Relaxed surfaces of SmScS2 (R-3m)

Miller indices refer to the conventional cell with roughly a = 3.8 Å, c = 18.6 Å. A slab's termination, or an adsorbate's site, needn't be the most stable one. Unless it was free, the lattice is the bulk crystal's, which may come from another functional.

A (10-14) slab (12 S, 6 Sc and 6 Sm atoms), relaxed in r2SCAN:
24
Lattice="3.8166 0 0 0 7.7445 0 0 0 29.2354" pbc="T T F"
S 0 4.165 7.58
S 0 0.007 7.761
Sm 1.908 2.1 7.978
Sc 1.908 5.934 8.055
Sc 0 0.111 10.522
Sm 0 3.972 10.501
S 1.908 6.045 10.503
S 1.908 1.905 10.647
S 0 0.179 13.179
Sc 1.908 1.958 13.199
Sm 1.908 5.866 13.237
S 0 3.781 13.366
S 1.908 2.082 15.87
Sc 0 3.905 16.037
Sm 0 7.742 15.998
S 1.908 5.684 16.056
S 0 3.958 18.589
Sm 1.908 1.892 18.735
Sc 1.908 5.752 18.713
S 0 7.563 18.732
Sc 0 7.674 21.18
Sm 0 3.764 21.258
S 1.908 5.856 21.474
S 1.908 1.699 21.655
